Relaxed structures from a DFT study of one Na atom on free-standing graphene with a divacancy rebuilt as three pentagons and three heptagons

They can include metastable forms and reference structures, such as a clean host or a free molecule. Learned potentials proposed many of the starting structures, and made any amorphous part.

A slab (C70Na), relaxed in r2SCAN+rVV10:
71
Lattice="14.7285 0 0 -7.3642 12.7552 0 0 0 14" pbc="T T F"
C -0.009 0.018 5.97
C 1.489 0.022 5.981
C 3.749 0.697 5.989
C 6.209 0.707 5.993
C 8.701 0.71 5.995
C 11.248 0.721 5.993
C 2.421 1.205 5.989
C -0.741 1.3 5.981
C 4.962 1.406 5.995
C 7.443 1.413 5.998
C 9.947 1.419 5.996
C 12.465 1.503 5.988
C -0.172 2.698 5.977
C 2.361 2.662 5.989
C 4.904 2.807 6.001
C 7.386 2.831 6.003
C 9.844 2.846 5.997
C 12.247 2.899 5.985
C 1.119 3.375 5.98
C 3.612 3.431 5.997
C 6.133 3.527 6.005
C -1.275 3.595 5.977
C 8.602 3.553 6
C 11.027 3.597 5.989
C 1.162 4.845 5.977
C 3.625 4.864 5.997
C 6.121 4.942 6.005
C -1.266 4.998 5.972
C 8.579 4.981 5.997
C 11.01 5.024 5.984
C 2.396 5.573 5.987
C 4.863 5.604 6.004
C -2.495 5.73 5.974
C -0.024 5.651 5.97
C 7.345 5.676 6
C 9.779 5.74 5.989
C 2.418 7.016 5.987
C 4.868 7.024 6.004
C -0.015 7.075 5.971
C 7.338 7.103 5.998
C -2.499 7.151 5.971
C 9.762 7.18 5.984
C 3.644 7.731 5.998
C -1.244 7.813 5.97
C 1.217 7.774 5.977
C 6.096 7.755 6.003
C -3.737 7.889 5.975
C 8.524 7.907 5.991
C -1.225 9.228 5.974
C 1.241 9.202 5.98
C 3.663 9.16 5.997
C 6.088 9.161 6.005
C -3.745 9.323 5.974
C 8.481 9.375 5.981
C 0.023 9.923 5.978
C 2.479 9.91 5.988
C 4.882 9.859 6.003
C -2.458 9.95 5.975
C -4.999 10.098 5.971
C 7.188 10.054 5.988
C 0.081 11.342 5.983
C 2.587 11.34 5.99
C 5.103 11.258 5.999
C -2.399 11.35 5.982
C 6.608 11.475 5.992
C -4.933 11.553 5.974
C -1.155 12.05 5.986
C 1.337 12.047 5.988
C 3.879 12.037 5.995
C -3.612 12.062 5.985
Na 8.23 11.249 8.03

A slab (C70Na), relaxed in r2SCAN+rVV10:
71
Lattice="14.7285 0 0 -7.3642 12.7552 0 0 0 14" pbc="T T F"
C 0.042 0.003 5.971
C 1.518 0.01 5.982
C 3.772 0.695 5.982
C 6.231 0.706 5.98
C 8.722 0.71 5.98
C 11.266 0.721 5.975
C 2.444 1.202 5.984
C -0.704 1.302 5.986
C 4.983 1.405 5.982
C 7.464 1.413 5.981
C 9.967 1.42 5.982
C 12.492 1.506 5.981
C -0.146 2.701 5.994
C 2.384 2.658 5.987
C 4.927 2.806 5.984
C 7.409 2.831 5.984
C 9.867 2.848 5.987
C 12.273 2.904 5.995
C 1.146 3.377 5.992
C 3.636 3.43 5.987
C 6.156 3.526 5.986
C -1.25 3.597 5.996
C 8.625 3.555 5.987
C 11.05 3.599 5.993
C 1.186 4.845 5.994
C 3.65 4.863 5.99
C 6.145 4.942 5.989
C -1.242 5.002 5.997
C 8.603 4.983 5.991
C 11.034 5.026 5.995
C 2.421 5.573 5.992
C 4.888 5.604 5.991
C -2.471 5.732 5.997
C 0 5.652 5.996
C 7.37 5.677 5.992
C 9.803 5.743 5.994
C 2.443 7.015 5.991
C 4.894 7.023 5.992
C 0.009 7.076 5.993
C 7.364 7.104 5.994
C -2.476 7.154 5.995
C 9.785 7.183 5.994
C 3.67 7.73 5.991
C -1.221 7.814 5.993
C 1.241 7.773 5.99
C 6.122 7.754 5.993
C -3.715 7.892 5.994
C 8.548 7.912 5.994
C -1.203 9.228 5.988
C 1.264 9.201 5.987
C 3.689 9.159 5.989
C 6.118 9.159 5.992
C -3.724 9.326 5.99
C 8.506 9.38 5.993
C -2.436 9.95 5.987
C 0.045 9.922 5.985
C 2.503 9.908 5.985
C 4.911 9.854 5.99
C -4.979 10.103 5.989
C 7.219 10.05 5.994
C -2.378 11.35 5.983
C 0.102 11.341 5.982
C 2.607 11.337 5.982
C 5.134 11.254 5.978
C -4.91 11.548 5.985
C 6.654 11.462 5.988
C -1.134 12.049 5.981
C 1.358 12.046 5.98
C 3.9 12.035 5.976
C -3.592 12.057 5.983
Na 5.646 12.742 8.029

A slab (C70Na), relaxed in r2SCAN+rVV10:
71
Lattice="14.7285 0 0 -7.3642 12.7552 0 0 0 14" pbc="T T F"
C 0.011 0.022 5.879
C 1.491 0.018 5.886
C 3.75 0.698 5.895
C 6.21 0.708 5.893
C 8.702 0.713 5.886
C 11.249 0.724 5.879
C 2.421 1.206 5.893
C -0.732 1.302 5.881
C 4.96 1.407 5.897
C 7.443 1.415 5.891
C 9.949 1.421 5.88
C 12.472 1.504 5.876
C -0.169 2.701 5.879
C 2.361 2.659 5.895
C 4.904 2.809 5.9
C 7.387 2.833 5.891
C 9.846 2.849 5.876
C 12.251 2.901 5.869
C 1.12 3.376 5.887
C 3.615 3.433 5.9
C 6.134 3.527 5.898
C -1.273 3.598 5.87
C 8.603 3.556 5.882
C 11.029 3.598 5.868
C 1.163 4.848 5.886
C 3.627 4.864 5.901
C 6.123 4.943 5.898
C -1.264 5 5.867
C 8.582 4.984 5.88
C 11.012 5.026 5.865
C 2.397 5.574 5.895
C 4.865 5.604 5.902
C -2.494 5.733 5.863
C -0.022 5.653 5.876
C 7.348 5.678 5.889
C 9.781 5.743 5.87
C 2.419 7.017 5.895
C 4.871 7.025 5.902
C -0.015 7.077 5.877
C 7.341 7.104 5.888
C -2.498 7.154 5.865
C 9.765 7.184 5.871
C 3.645 7.732 5.9
C -1.243 7.815 5.87
C 1.217 7.776 5.886
C 6.1 7.751 5.897
C -3.736 7.894 5.867
C 8.528 7.915 5.879
C -1.225 9.23 5.875
C 1.241 9.204 5.886
C 3.661 9.159 5.897
C 6.094 9.162 5.89
C -3.746 9.328 5.872
C 8.49 9.38 5.878
C 0.023 9.925 5.881
C 2.479 9.911 5.89
C 4.885 9.86 5.891
C -2.458 9.953 5.876
C -4.999 10.105 5.876
C 7.197 10.061 5.876
C 0.08 11.344 5.885
C 2.589 11.344 5.886
C 5.112 11.265 5.878
C -2.401 11.353 5.884
C 6.623 11.474 5.877
C -4.936 11.554 5.884
C 3.876 12.044 5.883
C -3.616 12.061 5.889
C -1.156 12.051 5.888
C 1.336 12.05 5.886
Na 6.082 10.529 8.137
